Relaxed surfaces of AlRh5In4 (Cmmm)

Miller indices refer to the conventional cell with roughly a = 4.5 Å, b = 22.4 Å, c = 3.2 Å. A slab's termination, or an adsorbate's site, needn't be the most stable one. Unless it was free, the lattice is the bulk crystal's, which may come from another functional.

A (010) slab (1 Al, 4 In and 5 Rh atoms), relaxed in RPBE with the first 2 atoms held:
10
Lattice="3.1712 0 0 0 4.5885 0 0 0 23.5597" pbc="T T F"
Rh 1.586 2.294 11.503
In 0 0 11.699
In 0 0 7.022
Rh 1.586 2.294 7.475
Rh 1.586 0 9.446
Al 0 2.294 9.437
In 0 2.294 13.946
Rh 1.586 0 13.976
Rh 1.586 2.294 16.153
In 0 0 16.546

A (010) slab with H added as an adsorbate (2 Al, 1 H, 8 In and 10 Rh atoms), relaxed in RPBE with the first 12 atoms held:
21
Lattice="3.1712 4.5885 0 -3.1712 4.5885 0 0 0 23.5597" pbc="T T F"
In 0 0 5.772
In 0 4.588 5.772
Rh -1.586 2.294 6.225
Rh 1.586 2.294 6.225
Al 0 2.294 8.187
Rh -1.586 4.588 8.196
Rh 1.586 4.588 8.196
Al 0 6.883 8.187
Rh -1.586 2.294 10.253
Rh 1.586 2.294 10.253
In 0 0 10.449
In 0 4.588 10.449
In 0 2.294 12.678
Rh -1.586 4.588 12.726
Rh 1.586 4.588 12.726
In 0 6.883 12.719
Rh -1.487 2.294 14.97
Rh 1.487 2.294 14.97
In 0 4.69 15.278
In 0 9.075 15.278
H 0 2.294 15.988

A (010) slab with H added as an adsorbate (2 Al, 1 H, 8 In and 10 Rh atoms), relaxed in RPBE with the first 12 atoms held:
21
Lattice="3.1712 4.5885 0 -3.1712 4.5885 0 0 0 23.5597" pbc="T T F"
In 0 0 5.772
In 0 4.588 5.772
Rh -1.586 2.294 6.225
Rh 1.586 2.294 6.225
Al 0 2.294 8.187
Rh -1.586 4.588 8.196
Rh 1.586 4.588 8.196
Al 0 6.883 8.187
Rh -1.586 2.294 10.253
Rh 1.586 2.294 10.253
In 0 0 10.449
In 0 4.588 10.449
In 0.011 2.295 12.697
Rh -1.586 4.566 12.721
Rh 1.586 4.612 12.721
In -0.011 6.883 12.697
Rh -1.586 6.881 14.895
Rh 1.586 6.88 15.017
In 0 4.586 15.273
In 0 9.175 15.273
H -1.586 2.312 16.608

A (010) slab with H added as an adsorbate (2 Al, 1 H, 8 In and 10 Rh atoms), relaxed in RPBE with the first 12 atoms held:
21
Lattice="3.1712 4.5885 0 -3.1712 4.5885 0 0 0 23.5597" pbc="T T F"
In 0 0 5.764
In 0 4.588 5.764
Rh -1.586 2.294 6.157
Rh 1.586 2.294 6.157
Rh -1.586 4.588 8.333
Rh 1.586 4.588 8.333
In 0 2.294 8.364
In 0 6.883 8.364
In 0 0 10.611
In 0 4.588 10.611
Rh -1.586 2.294 10.806
Rh 1.586 2.294 10.806
Al 0 2.292 12.846
Rh -1.585 4.587 12.867
Rh 1.585 4.587 12.867
Al 0 6.885 12.876
Rh -1.489 2.286 14.894
Rh 1.489 2.286 14.894
In 0 4.687 15.278
In 0 9.074 15.277
H 0 2.34 15.946
